Relaxed crystal structures

MgIrB (P6222), relaxed in r2SCAN:
{"group": "P6_222", "cell": {"a": 5.273, "c": 9.432}, "sites": [["Mg", "3a", 0, 0, 0], ["Mg", "3d", 0.5, 0, 0.5], ["Ir", "6f", 0.5, 0, 0.2109], ["B", "6i", 0.397, 0.794, 0]]}

Na3IrB (P4/nmm), relaxed in r2SCAN:
{"group": "P4/nmm", "origin": 1, "cell": {"a": 3.933, "c": 17.005}, "sites": [["Ir", "2a", 0, 0, 0], ["B", "2c", 0, 0.5, 0.0426], ["Na", "2c", 0, 0.5, 0.8615], ["Na", "2c", 0, 0.5, 0.2905], ["Na", "2c", 0, 0.5, 0.5708]]}

NaIrB (P4/nmm), relaxed in r2SCAN:
{"group": "P4/nmm", "origin": 1, "cell": {"a": 3.968, "c": 5.85}, "sites": [["Ir", "2a", 0, 0, 0], ["B", "2c", 0, 0.5, 0.126], ["Na", "2c", 0, 0.5, 0.6202]]}

Na3IrB (P4/nmm), relaxed in r2SCAN:
{"group": "P4/nmm", "origin": 1, "cell": {"a": 3.95, "c": 32.575}, "sites": [["Ir", "4f", 0, 0, 0.0906], ["B", "2c", 0, 0.5, 0.1127], ["B", "2c", 0, 0.5, 0.9321], ["Na", "2c", 0, 0.5, 0.0221], ["Na", "2c", 0, 0.5, 0.8374], ["Na", "2c", 0, 0.5, 0.2436], ["Na", "2c", 0, 0.5, 0.6836], ["Na", "2c", 0, 0.5, 0.3903], ["Na", "2c", 0, 0.5, 0.5362]]}

K3IrB (P4/nmm), relaxed in r2SCAN:
{"group": "P4/nmm", "origin": 1, "cell": {"a": 3.998, "c": 25.921}, "sites": [["Ir", "2a", 0, 0, 0], ["B", "2c", 0, 0.5, 0.0254], ["K", "2c", 0, 0.5, 0.8928], ["K", "2c", 0, 0.5, 0.2693], ["K", "2c", 0, 0.5, 0.5766]]}

Na3IrB (P4/nmm), relaxed in r2SCAN:
{"group": "P4/nmm", "origin": 1, "cell": {"a": 3.959, "c": 63.692}, "sites": [["Ir", "4f", 0, 0, 0.046], ["Ir", "4f", 0, 0, 0.1382], ["B", "2c", 0, 0.5, 0.8733], ["B", "2c", 0, 0.5, 0.9656], ["B", "2c", 0, 0.5, 0.0577], ["B", "2c", 0, 0.5, 0.1494], ["Na", "2c", 0, 0.5, 0.9191], ["Na", "2c", 0, 0.5, 0.0111], ["Na", "2c", 0, 0.5, 0.1033], ["Na", "2c", 0, 0.5, 0.8249], ["Na", "2c", 0, 0.5, 0.217], ["Na", "2c", 0, 0.5, 0.7456], ["Na", "2c", 0, 0.5, 0.292], ["Na", "2c", 0, 0.5, 0.6704], ["Na", "2c", 0, 0.5, 0.3674], ["Na", "2c", 0, 0.5, 0.5946], ["Na", "2c", 0, 0.5, 0.4433], ["Na", "2c", 0, 0.5, 0.5189]]}

Na3IrB (P1), relaxed in r2SCAN:
{"group": "P1", "cell": {"a": 5.52, "b": 5.475, "c": 35.26, "alpha": 87.14, "beta": 95.23, "gamma": 118.03}, "sites": [["Ir", "1a", 0.5, 0.5, 0], ["Ir", "1a", 0.5017, -0.0004, -0.0012], ["Ir", "1a", 0.0442, -0.004, 0.0735], ["Ir", "1a", 0.5467, -0.0041, 0.0772], ["Ir", "1a", 0.0879, -0.009, 0.1527], ["Ir", "1a", 0.0881, 0.4918, 0.151], ["Ir", "1a", 0.6295, 0.4858, 0.2275], ["Ir", "1a", 0.1315, 0.4844, 0.2293], ["B", "1a", 0.6803, 0.8148, 0.0375], ["B", "1a", 0.3691, 0.1821, 0.038], ["B", "1a", 0.2347, 0.8144, 0.1129], ["B", "1a", 0.898, 0.1736, 0.113], ["B", "1a", 0.2758, 0.3049, 0.1913], ["B", "1a", 0.945, 0.6719, 0.1914], ["B", "1a", 0.7402, 0.1762, 0.2486], ["B", "1a", 0.5469, 0.8021, 0.2474], ["Na", "1a", 0.0276, 0.4979, 0.0439], ["Na", "1a", 0.5669, 0.4933, 0.1139], ["Na", "1a", 0.6019, -0.0083, 0.1765], ["Na", "1a", 0.1421, -0.0256, 0.2571], ["Na", "1a", 0.4697, 0.5354, 0.3107], ["Na", "1a", 0.8276, 0.2156, 0.3254], ["Na", "1a", 0.1929, 0.8755, 0.3769], ["Na", "1a", 0.5528, 0.5355, 0.4125], ["Na", "1a", 0.9086, 0.1986, 0.4443], ["Na", "1a", 0.2693, 0.8594, 0.4851], ["Na", "1a", 0.6285, 0.5214, 0.5203], ["Na", "1a", 0.9871, 0.1835, 0.557], ["Na", "1a", 0.3471, 0.8454, 0.5947], ["Na", "1a", 0.7057, 0.5076, 0.63], ["Na", "1a", 1.0649, 0.17, 0.6668], ["Na", "1a", 0.4244, 0.8322, 0.7037], ["Na", "1a", 0.7829, 0.494, 0.7397], ["Na", "1a", 1.1436, 0.1564, 0.7781], ["Na", "1a", 0.5005, 0.8179, 0.8134], ["Na", "1a", 0.8565, 0.4801, 0.848], ["Na", "1a", 1.2246, 0.1449, 0.8908], ["Na", "1a", 0.5227, 0.7852, 0.9202], ["Na", "1a", 0.9414, 0.4813, 0.957], ["Na", "1a", 0, 0.0024, 0.9825]]}

Na3IrB (P4/nmm), relaxed in r2SCAN:
{"group": "P4/nmm", "origin": 1, "cell": {"a": 3.962, "c": 78.853}, "sites": [["Ir", "2a", 0, 0, 0], ["Ir", "4f", 0, 0, 0.0743], ["Ir", "4f", 0, 0, 0.1488], ["B", "2c", 0, 0.5, 0.8605], ["B", "2c", 0, 0.5, 0.9351], ["B", "2c", 0, 0.5, 0.0094], ["B", "2c", 0, 0.5, 0.0837], ["B", "2c", 0, 0.5, 0.1578], ["Na", "2c", 0, 0.5, 0.8975], ["Na", "2c", 0, 0.5, 0.9718], ["Na", "2c", 0, 0.5, 0.0461], ["Na", "2c", 0, 0.5, 0.1205], ["Na", "2c", 0, 0.5, 0.8215], ["Na", "2c", 0, 0.5, 0.2119], ["Na", "2c", 0, 0.5, 0.7582], ["Na", "2c", 0, 0.5, 0.272], ["Na", "2c", 0, 0.5, 0.6978], ["Na", "2c", 0, 0.5, 0.3326], ["Na", "2c", 0, 0.5, 0.6369], ["Na", "2c", 0, 0.5, 0.3935], ["Na", "2c", 0, 0.5, 0.5761], ["Na", "2c", 0, 0.5, 0.4543], ["Na", "2c", 0, 0.5, 0.5152]]}
